Relaxed surfaces of BiAsO3 (Pna21)

Miller indices refer to the conventional cell with roughly a = 5.5 Å, b = 12.8 Å, c = 4.8 Å. A slab's termination, or an adsorbate's site, needn't be the most stable one. Unless it was free, the lattice is the bulk crystal's, which may come from another functional.

A (010) slab (4 As, 4 Bi and 12 O atoms), relaxed in r2SCAN:
20
Lattice="4.9016 0 0 0 5.4103 0 0 0 25.7192" pbc="T T F"
O 3.873 4.966 7.365
O 4.807 2.108 7.756
Bi 2.914 3.123 7.896
As 4.631 0.55 8.595
O 3.163 1.173 9.426
O 2.968 3.835 9.906
As 4.118 3.211 11.174
Bi 2.163 0.429 11.252
O 3.006 2.207 12.082
O 3.872 4.775 12.053
O 0.555 3.203 13.637
O 1.422 0.635 13.666
As 1.667 2.199 14.546
Bi 4.614 4.981 14.467
O 0.517 1.575 15.814
O 0.712 4.237 16.293
As 2.18 4.861 17.125
Bi 0.463 2.287 17.823
O 2.356 3.303 17.963
O 1.422 0.444 18.354

A (110) slab (12 As, 12 Bi and 36 O atoms), relaxed in r2SCAN:
60
Lattice="4.9016 0 0 0 13.988 0 0 0 29.3781" pbc="T T F"
O 0.804 11.442 7.347
O 4.782 8.344 7.748
O 0.835 0.236 7.836
As 1.792 12.76 7.951
O 4.358 2.828 8.735
As 0.022 6.943 8.844
Bi 4.787 10.187 8.815
O 3.399 6.074 8.972
Bi 2.698 3.887 9.316
Bi 4.776 0.938 9.599
O 1.26 12.557 9.736
O 1.849 10.033 9.882
O 4.557 8.019 10.28
O 1.691 1.83 10.392
Bi 2.516 7.856 10.929
As 2.107 11.488 10.939
O 3.379 3.866 11.32
O 0.757 0.085 12.049
O 0.762 11.218 12.015
As 4.427 5.036 12.091
As 1.929 1.417 12.162
O 3.204 6.324 12.297
O 3.106 9.237 12.443
O 0.92 2.693 12.854
As 4.447 8.78 13.502
Bi 0.118 12.592 13.53
O 4.16 4.652 13.845
Bi 2.479 5.825 14.6
O 4.344 10.179 14.63
O 1.065 0.566 14.7
O 3.515 7.804 14.678
O 1.894 12.18 14.748
Bi 0.028 2.545 14.778
O 1.709 3.718 15.533
Bi 2.569 9.766 15.849
As 1.996 13.578 15.876
O 3.371 5.678 16.524
O 0.655 13.122 16.935
O 0.753 2.046 17.081
As 4.38 6.953 17.216
As 1.976 3.334 17.287
O 3.208 8.285 17.329
O 3.213 11.14 17.363
O 0.928 4.505 18.058
Bi 0.065 0.514 18.449
As 4.557 10.87 18.439
O 4.142 6.541 18.986
O 2.107 0.351 19.099
O 4.3 12.325 19.496
O 3.711 9.801 19.642
Bi 2.325 7.433 19.779
Bi 0.247 4.483 20.062
O 0.948 2.297 20.406
As 2.473 1.428 20.534
O 1.907 5.542 20.643
Bi 2.337 12.171 20.563
As 4.243 9.598 21.427
O 3.285 8.134 21.542
O 2.331 0.026 21.63
O 3.255 10.917 22.031

A (011) slab (12 As, 12 Bi and 36 O atoms), relaxed in r2SCAN with the first 20 atoms held:
60
Lattice="5.4103 0 0 0 13.7992 0 0 0 26.7014" pbc="T T F"
Bi 3.131 6.618 11.812
Bi 4.985 13.518 11.812
O 4.914 5.597 12.379
O 3.201 12.496 12.379
O 1.492 0.732 13.035
Bi 2.28 2.806 12.985
O 1.213 7.632 13.035
Bi 0.425 9.705 12.985
O 4.197 1.235 13.227
O 2.081 5.297 13.186
O 3.918 8.135 13.227
O 0.625 12.197 13.186
As 0.537 6.112 13.698
As 2.168 13.012 13.698
O 0.496 3.193 14.087
O 2.209 10.093 14.087
As 4.873 1.931 14.731
As 3.242 8.831 14.731
O 3.33 2.88 14.89
O 4.786 9.78 14.89
Bi 5.092 1.537 7.189
Bi 3.024 8.436 7.189
O 3.307 0.37 7.499
O 4.809 7.269 7.499
O 0.724 0.008 8.295
O 1.596 2.346 8.266
Bi 2.371 4.464 8.308
O 1.981 6.907 8.295
O 1.109 9.245 8.266
Bi 0.334 11.364 8.308
O 4.28 2.767 8.678
O 3.835 9.666 8.678
As 2.284 0.767 8.878
As 0.422 7.667 8.878
O 0.528 4.832 9.279
O 2.177 11.731 9.279
As 4.953 3.659 10.15
O 3.41 4.569 10.164
As 3.163 10.559 10.15
O 4.706 11.469 10.164
Bi 3.035 4.802 16.738
Bi 5.081 11.701 16.738
O 4.811 3.641 17.084
O 3.304 10.54 17.084
O 1.975 3.298 17.821
O 1.107 5.641 17.829
O 0.73 10.197 17.821
O 1.598 12.54 17.829
Bi 2.342 0.895 17.905
Bi 0.363 7.794 17.905
O 3.868 5.979 18.312
O 4.248 12.879 18.312
As 0.44 4.077 18.446
As 2.265 10.977 18.446
O 0.456 1.219 18.773
O 2.249 8.118 18.773
As 4.87 0.066 19.685
O 3.369 0.995 19.732
As 3.246 6.966 19.685
O 4.747 7.895 19.732

A (021) slab (12 As, 12 Bi and 36 O atoms), relaxed in r2SCAN with the first 24 atoms held:
60
Lattice="5.4103 0 0 0 16.2017 0 0 0 28.0624" pbc="T T F"
O 0.625 12.814 12.077
O 2.209 10.54 12.346
As 3.242 9.148 12.607
O 1.492 15.096 12.593
As 2.168 13.45 12.799
O 4.197 15.524 12.918
O 4.786 10.014 13.027
Bi 2.28 0.897 13.131
Bi 3.131 4.886 13.084
O 4.914 3.745 13.339
O 2.081 3.23 14.028
O 0.496 0.957 14.298
O 1.213 5.512 14.544
As 4.873 15.766 14.559
As 0.537 3.867 14.75
O 3.918 5.94 14.87
O 3.33 0.43 14.979
Bi 4.985 11.504 15.035
Bi 0.425 7.515 15.082
O 3.201 10.363 15.29
O 0.625 9.848 15.98
O 2.209 7.575 16.249
As 3.242 6.182 16.51
O 1.492 12.13 16.495
Bi 5.336 0.914 7.496
O 3.52 16.05 7.831
O 1.889 1.905 8.533
O 0.968 15.763 8.738
O 4.604 2.341 8.849
Bi 2.512 3.98 9.09
As 2.509 0.346 9.188
O 4.867 6.843 9.154
Bi 3.109 8.099 9.159
O 2.077 6.311 9.758
O 0.75 4.027 10.246
O 1.19 8.564 10.364
As 5.13 2.645 10.581
As 0.528 6.895 10.558
O 3.575 3.484 10.841
O 3.899 8.961 10.885
Bi 4.977 14.542 11.246
Bi 0.416 10.607 11.272
O 3.178 13.367 11.334
As 2.151 10.497 16.74
O 4.218 12.572 16.707
O 4.778 7.01 16.863
Bi 2.236 14.177 17.138
O 4.875 0.797 17.237
Bi 3.09 1.985 17.235
O 2.014 0.279 17.935
O 0.404 14.222 18.176
As 4.807 12.787 18.424
O 1.113 2.523 18.55
As 0.452 0.807 18.706
O 3.296 13.609 18.84
O 3.886 2.741 19.051
Bi 0.442 4.311 19.539
O 2.295 4.34 20.526
As 3.273 2.883 20.77
O 4.821 3.608 21.22

A (123) slab (28 As, 28 Bi and 84 O atoms), relaxed in r2SCAN with the first 58 atoms held:
140
Lattice="14.8219 0 0 7.2765 15.1832 0 0 0 26.517" pbc="T T F"
O 16.172 10.897 11.152
As 9.27 6.014 11.385
O 8.19 10.913 11.357
As 10.814 9.673 11.46
As 16.289 6.967 11.687
As 17.833 10.626 11.761
O 18.028 12.434 11.797
O 16.715 15.089 11.79
Bi 14.885 2.185 11.917
Bi 20.275 13.539 11.935
O 14.716 13.066 12.039
O 7.671 13.547 11.99
O 1.666 0.786 12.069
O 10.161 13.543 12.147
Bi 7.164 2.94 12.156
O 14.842 7.959 12.167
O 13.517 10.608 12.164
Bi 12.554 14.294 12.174
O 5.744 11.488 12.442
O 6.975 9.068 12.518
O 6.92 0.516 12.672
O 13.761 0.532 12.877
As 7.295 10.816 12.905
As 8.839 14.475 12.98
As 14.314 11.769 13.207
As 8.582 0.245 13.281
O 8.777 2.053 13.317
O 7.464 4.708 13.31
Bi 12.911 6.987 13.437
Bi 11.024 3.158 13.455
O 13.242 3.165 13.51
O 5.464 2.685 13.559
O 14.513 5.588 13.589
O 4.265 0.227 13.684
O 15.732 3.162 13.668
Bi 3.302 3.913 13.694
Bi 5.189 7.743 13.676
O 12.867 12.761 13.687
O 11.314 1.107 13.962
O 19.822 13.87 14.038
O 4.945 5.318 14.192
As 12.866 0.435 14.425
O 11.786 5.334 14.397
As 14.41 4.094 14.5
As 5.063 1.388 14.727
As 6.607 5.047 14.801
O 6.802 6.855 14.837
O 5.489 9.51 14.83
Bi 9.049 7.96 14.975
O 11.267 7.968 15.03
Bi 10.936 11.789 14.957
O 18.311 7.487 15.079
O 12.538 10.391 15.109
O 3.616 2.38 15.207
O 17.113 5.029 15.204
O 13.757 7.964 15.188
Bi 16.149 8.715 15.214
Bi 18.036 12.545 15.196
O 12.875 0.062 7.238
Bi 17.724 15.172 7.408
O 8.285 0.322 7.503
O 0.731 0.066 7.58
Bi 2.901 0.083 7.591
O 10.857 1.99 7.568
O 5.609 1.095 7.746
Bi 13.004 2.457 7.789
Bi 5.454 3.407 7.876
O 2.856 1.987 8.536
O 7.387 2.752 8.509
As 21.361 14.826 8.463
As 7.102 0.902 8.659
O 5.9 5.449 8.652
O 12.862 6.31 8.839
Bi 9.565 3.706 8.96
Bi 11.236 7.693 8.955
O 14.324 4.073 9.087
Bi 16.493 4.678 9.148
O 11.866 3.71 9.248
Bi 18.353 8.437 9.189
O 10.568 14.182 9.23
O 13.742 1.193 9.339
O 17.987 14.79 9.53
O 3.436 6.107 9.594
O 4.739 3.224 9.848
O 10.219 6.097 9.789
As 13.04 4.947 9.962
O 9.416 1.89 10.056
O 5.277 7.718 10.131
As 3.431 2.077 10.238
As 5.167 5.857 10.181
O 18.616 10.319 10.195
Bi 7.447 8.823 10.448
O 9.702 8.761 10.38
Bi 9.372 12.634 10.364
O 15.5 5.941 10.5
O 16.738 8.288 10.534
O 10.97 11.147 10.517
O 12.173 8.689 10.64
Bi 16.325 13.11 10.645
O 2.187 3.312 10.684
Bi 14.443 9.448 10.702
As 10.655 0.919 10.756
O 7.772 6.75 10.848
O 8.938 4.327 10.963
O 9.319 5.899 15.324
O 10.488 3.484 15.459
O 17.834 10.173 15.522
As 10.819 5.189 15.91
As 12.46 8.87 16.047
O 9.656 10.426 15.964
Bi 1.796 0.669 16.051
O 15.447 14.84 16.05
As 3.016 6.231 16.294
As 19.389 9.794 16.301
O 19.676 11.624 16.315
O 9.186 13.584 16.335
Bi 6.972 12.447 16.383
O 18.537 14.244 16.443
O 16.41 7.205 16.66
O 15.202 9.924 16.668
O 16.516 12.282 16.721
O 11.653 12.801 16.684
Bi 14.33 13.144 16.776
Bi 9.408 1.01 16.944
O 8.721 8.279 17.021
O 3.456 0.183 17.278
O 7.377 10.638 17.3
O 15.057 0.711 17.429
As 8.988 9.925 17.565
As 10.443 13.649 17.672
As 16.101 10.891 17.868
O 7.668 1.667 18.178
O 6.785 13.349 18.235
As 18.646 14.052 18.255
O 12.599 0.206 18.412
O 13.536 14.49 18.353
O 14.776 11.864 18.454
O 17.237 15.029 18.599
As 6.278 0.933 18.771
As 21.585 15.031 18.803

A (133) slab (28 As, 28 Bi and 84 O atoms), relaxed in r2SCAN with the first 61 atoms held:
140
Lattice="13.7992 0 0 -1.7411 16.8651 0 0 0 27.0853" pbc="T T F"
O 1.235 2.956 11.317
Bi 9.705 1.314 11.53
As 1.931 7.922 11.479
O 10.093 5.104 11.605
O 9.78 8.049 11.608
Bi 11.777 13.473 11.64
O 10.755 15.343 11.701
O 7.632 0.57 11.792
O 12.197 1.177 11.778
O 0.732 0.301 11.868
Bi 1.065 16.395 12.034
As 6.112 1.4 12.247
O 3.856 13.694 12.166
O 3.556 16.641 12.173
As 8.831 4.285 12.506
O 3.193 1.546 12.61
Bi 4.877 10.05 12.606
O 2.88 4.243 12.682
O 6.394 14.884 12.711
As 11.271 16.696 12.69
O -0.506 14.615 12.787
As 1.931 2.715 12.949
Bi 7.964 12.972 13
O 9.78 2.842 13.077
Bi 11.777 8.266 13.109
O 8.351 16.762 13.075
O 10.755 10.137 13.17
O 10.456 12.835 13.247
O -1.009 11.959 13.338
O 5.891 12.228 13.262
Bi 1.065 11.188 13.503
O 3.856 8.488 13.636
O 3.556 11.434 13.643
As 4.371 13.059 13.717
As 7.09 15.943 13.976
Bi 4.877 4.844 14.076
O 1.452 13.204 14.08
O 6.394 9.677 14.181
As 11.271 11.489 14.16
O 1.139 15.902 14.152
O -0.506 9.408 14.257
As 0.19 14.373 14.419
Bi 7.964 7.766 14.47
O 8.351 11.555 14.545
O 8.039 14.5 14.547
Bi 11.777 3.059 14.579
O 10.755 4.93 14.64
O 5.891 7.022 14.732
O 10.456 7.629 14.717
O 12.79 6.753 14.808
Bi 1.065 5.981 14.973
O 3.856 3.281 15.106
O 3.556 6.228 15.113
As 4.371 7.852 15.186
As 7.09 10.736 15.446
O 1.452 7.997 15.549
Bi 3.136 16.502 15.545
As 11.271 6.282 15.629
O 1.139 10.695 15.622
O 13.294 4.201 15.727
O 6.394 4.47 15.651
O 5.636 11.255 7.166
Bi 0.347 12.252 7.889
Bi 6.635 9.108 8.375
O 12.17 11.369 8.445
O 12.371 8.57 8.507
O 0.615 10.306 8.637
Bi 9.697 11.836 8.726
As 5.834 11.905 8.707
Bi -0.183 6.841 8.766
Bi 2.905 9.881 9.007
O 7.503 11.194 9.042
O 2.58 12.01 8.956
O 5.555 7.313 9.097
As 12.755 9.986 9.462
O 5.165 10.306 9.519
O 0.367 13.343 9.617
Bi 6.674 3.643 9.725
O 1.192 8.029 9.797
O 10.104 10.034 9.816
O 7.933 8.525 9.977
O 2.736 14.597 9.965
O 12.525 3.572 10.085
Bi 9.67 6.557 10.112
O 7.564 5.791 10.213
O 12.137 6.241 10.201
Bi -0.174 1.744 10.292
O 9.833 13.017 10.294
O 0.676 5.437 10.406
As 2.023 13.124 10.426
O 5.637 2.046 10.64
Bi 2.84 4.743 10.618
O 5.239 5.006 10.563
As 6.028 6.682 10.658
O 8.207 3.264 11.115
O 3.194 6.773 11.077
O 2.779 9.474 11.088
As 8.941 9.57 11.075
Bi 4.815 15.226 11.127
As 12.912 4.907 11.172
O 8.379 6.289 15.916
As 0.204 9.176 15.898
O 8.027 9.314 15.946
O 5.895 1.782 15.964
Bi 8.024 2.616 15.952
Bi 9.844 14.58 16.05
O 10.496 2.323 16.108
O 9.087 16.506 16.086
O 12.843 1.378 16.263
Bi 1.231 0.825 16.52
O 3.576 1.042 16.505
As 4.468 2.644 16.627
O 1.905 15.027 16.639
As 7.161 5.503 16.935
O 1.5 2.815 17.01
O 1.2 5.484 17.01
As 11.312 1.046 17.09
Bi 3.535 11.538 17.054
O 4.136 13.581 17.178
O 11.8 15.05 17.233
O 4.457 16.199 17.273
O 8.289 1.092 17.381
As 0.251 4.045 17.363
O 8.097 4.087 17.447
Bi -1.043 13.085 17.65
Bi 6.25 14.555 17.729
O 10.727 12.418 17.91
O 8.796 14.233 17.856
O 1.919 12.646 17.967
As 2.657 14.307 18.06
O 5.216 11.063 18.274
O 8.012 11.727 18.294
As 6.974 0.54 18.43
O 1.06 0.142 18.527
As 9.287 12.835 18.905
As 12.037 15.736 18.982
O 6.134 16.079 19.154
O -0.689 14.325 19.28
As 6.467 11.6 19.401
O 6.175 13.323 19.432

A (102) slab (20 As, 20 Bi and 60 O atoms), relaxed in r2SCAN with the first 41 atoms held:
100
Lattice="11.8789 0 0 0 12.8994 0 0 0 26.9949" pbc="T T F"
As 5.824 1.771 11.278
Bi 6.91 8.023 11.344
O 8.903 7.27 11.421
O 2.266 3.494 11.617
O 4.34 0.827 11.743
Bi 0.195 4.876 11.695
O 7.95 9.944 11.733
As 10.277 8.22 11.951
O 1.403 0.82 12.128
O 9.141 12.072 12.258
As 3.36 4.679 12.395
Bi 4.446 11.326 12.46
O 6.439 12.079 12.537
O 11.68 2.956 12.734
Bi 9.61 1.574 12.811
O 5.486 9.405 12.849
O 1.876 5.623 12.859
As 7.813 11.129 13.068
O 10.818 5.63 13.244
O 6.677 7.277 13.374
As 0.895 1.771 13.511
Bi 1.982 8.023 13.576
O 3.975 7.27 13.653
O 9.216 3.494 13.85
Bi 7.146 4.876 13.927
O 11.29 0.827 13.975
O 3.022 9.944 13.965
As 5.349 8.22 14.184
O 8.354 0.82 14.36
O 4.213 12.072 14.491
As 10.31 4.679 14.627
Bi 11.397 11.326 14.692
O 1.511 12.079 14.77
Bi 4.682 1.574 15.043
O 6.752 2.956 14.966
O 8.826 5.623 15.091
O 0.558 9.405 15.081
As 2.885 11.129 15.3
O 5.89 5.63 15.477
O 1.749 7.277 15.607
As 7.846 1.771 15.743
Bi 10.241 4.806 7.362
O 11.511 0.533 7.779
O 9.973 2.866 8.071
Bi 2.14 11.156 8.06
O 3.452 9.588 8.303
Bi 7.78 1.613 8.477
O 8.635 5.604 8.461
O 11.616 5.508 8.684
As 11.066 1.563 8.995
O 1.994 7.338 9.001
O 4.689 7.318 9.025
Bi 11.817 7.66 9.043
O 0.679 10.136 9.153
O 7.339 3.457 9.328
Bi 4.979 5.135 9.414
O 9.396 0.896 9.615
As 3.375 8.299 9.608
O 6.346 0.836 9.838
As 8.297 4.797 10.013
O 2.185 12.006 10.004
Bi 9.403 11.312 10.289
O 4.777 2.989 10.509
O 6.794 5.667 10.454
Bi 2.655 1.606 10.63
O 10.428 9.414 10.628
O 11.366 12.106 10.557
As 0.818 11.027 10.777
O 3.797 5.68 11.024
O 11.619 7.27 11.137
Bi 8.982 7.889 15.821
O 10.983 7.224 15.864
O 6.365 0.779 16.124
O 1.485 2.96 16.12
Bi 2.44 4.836 16.109
O 4.332 3.488 16.182
O 9.864 9.886 16.235
As 0.445 8.225 16.424
O 3.603 0.756 16.718
Bi 6.546 11.389 16.74
O 11.154 12.037 16.668
As 5.508 4.638 16.936
O 8.485 12.03 17.069
O 6.874 9.119 17.239
Bi 1.147 1.458 17.442
O 4.127 5.659 17.435
Bi 4.789 8.029 17.461
As 9.923 11.094 17.539
O 8.759 7.367 17.847
O 1.243 5.295 17.918
As 4.107 1.067 18.453
O 4.145 9.76 18.514
O 11.798 2.956 18.593
As 7.591 8.321 18.749
O 6.095 11.663 18.746
O 2.653 1.96 18.831
As 11.834 4.62 18.775
O 6.184 7.238 18.81
O 3.514 12.343 19.005
As 4.649 11.07 19.597

A (132) slab (24 As, 24 Bi and 72 O atoms), relaxed in r2SCAN with the first 49 atoms held:
120
Lattice="11.8789 0 0 -2.9057 14.5343 0 0 0 27.9694" pbc="T T F"
O 8.462 5.412 11.556
O 9.973 3.146 11.826
Bi 6.468 4.708 11.834
O 8.775 9.882 11.972
O 1.434 7.537 12.073
Bi 4.24 12.137 12.146
Bi 8.932 1.263 12.366
O -1.503 7.708 12.418
O 1.749 0.507 12.531
As 9.836 4.813 12.465
Bi 6.704 8.692 12.677
O 6.311 10.875 12.714
O 10.926 0.63 12.781
As 0.421 1.718 12.814
O 5.921 13.336 12.835
As 7.405 12.285 12.858
O 7.509 3.183 13.065
As 9.869 9.189 13.208
O 2.984 13.52 13.174
O 6.235 6.306 13.293
O 3.533 6.441 13.537
O 5.045 4.175 13.807
Bi 1.54 5.737 13.816
O 3.847 10.911 13.953
O 8.385 8.566 14.054
Bi -0.688 13.166 14.127
Bi 4.004 2.291 14.347
As 4.908 5.842 14.446
O 5.448 8.737 14.399
O 8.7 1.536 14.512
Bi 1.776 9.72 14.658
O 1.382 11.903 14.695
O 5.998 1.658 14.763
As 7.372 2.746 14.795
As 2.476 13.313 14.839
O 0.992 14.365 14.817
O 2.581 4.211 15.046
O 0.961 0.014 15.155
As 4.941 10.218 15.189
O 1.307 7.335 15.274
O -1.395 7.47 15.518
O 0.117 5.204 15.788
Bi 8.491 6.765 15.797
O -1.082 11.94 15.934
O 3.456 9.594 16.036
Bi 6.263 14.194 16.109
Bi 10.955 3.32 16.328
As -0.021 6.871 16.427
O 0.52 9.765 16.381
O 6.662 1.788 6.636
O 5.603 4.934 7.089
As 8.102 2.231 7.475
Bi 4.928 2.706 7.77
As 7.085 5.19 7.971
O 4.616 9.468 8.004
Bi 2.336 9.945 8.214
O 5.585 12.202 8.329
O 8.398 0.81 8.436
Bi 4.043 13.746 8.362
O 7.003 3.438 8.643
Bi 4.273 6.371 8.689
O 0.724 11.218 8.951
O 5.452 1.095 9.061
As 5.206 10.673 9.136
O 4.043 4.31 9.277
O 6.308 6.122 9.279
O 1.373 4.345 9.468
O 3.471 11.2 9.467
O 2.934 2.077 9.676
O 2.076 8.478 9.734
Bi -0.574 3.57 9.937
Bi 9.129 11.036 10.25
Bi 1.991 0.198 10.401
As 2.734 3.672 10.39
O 3.783 13.98 10.479
O 3.824 6.736 10.726
Bi -0.256 7.606 10.746
O -0.615 9.783 10.736
As 0.456 11.233 10.682
O -1.046 12.256 10.743
O 1.079 14.092 10.711
As 5.368 0.64 10.805
O 0.488 2.109 11.005
O 7.909 12.471 11.143
O -0.735 5.258 11.256
As 2.968 8.152 11.319
O 3.769 2.577 16.511
O 10.825 0.913 16.695
O 1.11 2.659 16.663
Bi 8.729 10.715 16.729
O 8.265 12.998 16.706
As 2.356 3.858 16.799
As -2.503 14.388 16.847
O 9.552 5.269 16.944
O 7.888 1.002 17.092
O 8.194 8.478 17.107
As -0.044 11.231 17.223
O 5.535 8.274 17.343
O 7.293 6.358 17.881
Bi 3.529 8.031 17.912
O 5.604 12.727 17.879
O -1.47 10.564 18.002
Bi 6.324 4.392 18.205
Bi 4.094 1.44 18.447
O 10.882 3.667 18.373
As 6.96 8.029 18.378
O 7.475 10.817 18.418
O 2.901 14.213 18.392
As 7.196 0.714 18.711
O 6.054 2.132 18.663
As 9.617 4.864 18.729
O 8.247 3.771 18.759
O 4.001 6.073 18.889
O 3.655 9.713 19.118
As 6.938 12.334 19.127
O 3.613 3.369 19.215
Bi 3.91 11.768 19.169
O 5.765 4.678 20.196
As 4.01 4.874 20.195
O 5.71 11.659 20.211

A (031) slab (16 As, 16 Bi and 48 O atoms), relaxed in r2SCAN with the first 48 atoms held:
80
Lattice="5.4103 0 0 0 19.5607 0 0 0 31.5897" pbc="T T F"
As 0.537 5.778 11.892
As 2.168 15.559 11.892
O 1.213 7.432 12.018
O 1.492 17.212 12.018
O 3.918 7.787 12.423
O 4.197 17.567 12.423
Bi 0.425 9.287 12.945
Bi 2.28 19.067 12.945
O 4.914 2.256 13.717
Bi 3.131 3.425 13.695
O 3.201 12.037 13.717
Bi 4.985 13.205 13.695
As 3.242 7.696 14.078
O 2.209 9.113 14.1
As 4.873 17.477 14.078
O 0.496 18.893 14.1
O 2.081 1.614 14.29
O 0.625 11.394 14.29
O 4.786 8.461 14.663
O 3.33 18.241 14.663
As 0.537 2.094 15.124
As 2.168 11.874 15.124
O 1.213 3.747 15.25
O 1.492 13.527 15.25
O 3.918 4.102 15.655
O 4.197 13.882 15.655
Bi 0.425 5.602 16.177
Bi 2.28 15.383 16.177
O 3.201 8.352 16.949
Bi 4.985 9.52 16.927
O 4.914 18.132 16.949
Bi 3.131 19.3 16.927
As 3.242 4.012 17.311
O 2.209 5.428 17.333
As 4.873 13.792 17.311
O 0.496 15.208 17.333
O 0.625 7.709 17.522
O 2.081 17.49 17.522
O 4.786 4.776 17.895
O 3.33 14.557 17.895
As 2.168 8.189 18.356
As 0.537 17.97 18.356
O 1.213 0.062 18.483
O 1.492 9.842 18.483
O 3.918 0.417 18.887
O 4.197 10.197 18.887
Bi 0.425 1.918 19.41
Bi 2.28 11.698 19.41
Bi 5.235 0.611 7.45
O 3.412 19.083 7.548
O 0.868 18.592 8.383
O 1.789 1.355 8.716
As 2.414 19.239 8.992
O 4.51 1.723 9.088
Bi 2.424 3.228 9.682
O 3.126 15.729 10.43
O 4.926 6.009 10.453
Bi 3.124 7.153 10.593
Bi 4.993 16.77 10.582
As 5.052 1.623 10.833
O 0.658 3.055 10.824
O 2.095 5.324 11.037
O 0.602 15.007 11.217
O 3.485 2.359 11.291
O 4.904 14.456 20.129
Bi 3.132 15.629 20.343
O 2.272 1.911 20.433
O 0.457 11.608 20.491
As 3.276 0.471 20.585
As 4.816 10.195 20.595
O 2.05 13.824 20.657
O 4.816 1.189 21.097
O 3.313 10.972 21.092
As 0.504 14.152 21.547
O 1.154 15.869 21.769
O 3.917 16.002 22.299
Bi 0.47 17.395 23.106
As 3.305 15.752 23.998
O 2.315 17.217 24.098
O 4.849 16.36 24.608

A (101) slab (12 As, 12 Bi and 36 O atoms), relaxed in r2SCAN with the first 23 atoms held:
60
Lattice="7.3004 0 0 0 12.8994 0 0 0 25.0419" pbc="T T F"
O 5.761 0.82 10.462
As 4.29 1.771 10.547
O 2.715 9.405 10.862
Bi 0.382 1.574 10.998
O 6.572 3.494 11.05
O 5.278 5.623 11.187
As 1.436 8.22 11.268
Bi 4.663 8.023 11.569
O 3.38 12.079 11.612
O 2.707 7.277 12.164
O 0.465 5.63 12.278
As 6.295 4.679 12.363
O 4.72 9.944 12.679
Bi 2.386 4.876 12.814
O 1.277 2.956 12.866
O 7.283 0.827 13.003
As 3.441 11.129 13.084
O 5.385 7.27 13.429
Bi 6.667 11.326 13.386
O 4.712 12.072 13.98
O 2.47 0.82 14.095
As 0.999 1.771 14.179
O 6.725 9.405 14.495
O 5.804 6.668 6.568
As 4.516 7.215 7.536
O 1.13 0.331 7.631
Bi 2.709 1.699 7.602
O 1.137 5.726 7.707
Bi 0.311 7.723 7.808
O 1.07 10.473 8.16
O 3.864 5.532 8.289
O 1.719 3.329 8.447
As 0.14 11.912 8.433
O 5.671 7.567 8.891
As 2.114 5.014 8.958
O 4.542 2.959 9.191
Bi 5.764 4.693 9.247
O 3.273 0.803 9.428
O 1.339 7.44 9.705
Bi 2.834 11.262 9.716
O 0.864 12.105 10.102
O 4.07 3.67 14.439
Bi 4.374 1.577 14.716
O 1.811 5.495 14.75
As 5.385 8.274 14.897
O 0.163 11.993 15.256
Bi 1.217 8.068 15.431
Bi 5.517 4.612 15.751
O 6.536 7.252 15.777
O 3.997 5.77 16.448
O 3.026 1.458 16.483
As 2.278 5.221 16.487
O 1.316 9.869 16.64
As 0.076 11.134 16.832
O 5.214 2.719 16.92
Bi 3.104 12.177 16.974
O 1.641 6.726 17.055
O 1.19 12.262 17.7
As 3.895 2.115 17.981
O 4.249 0.429 18.39
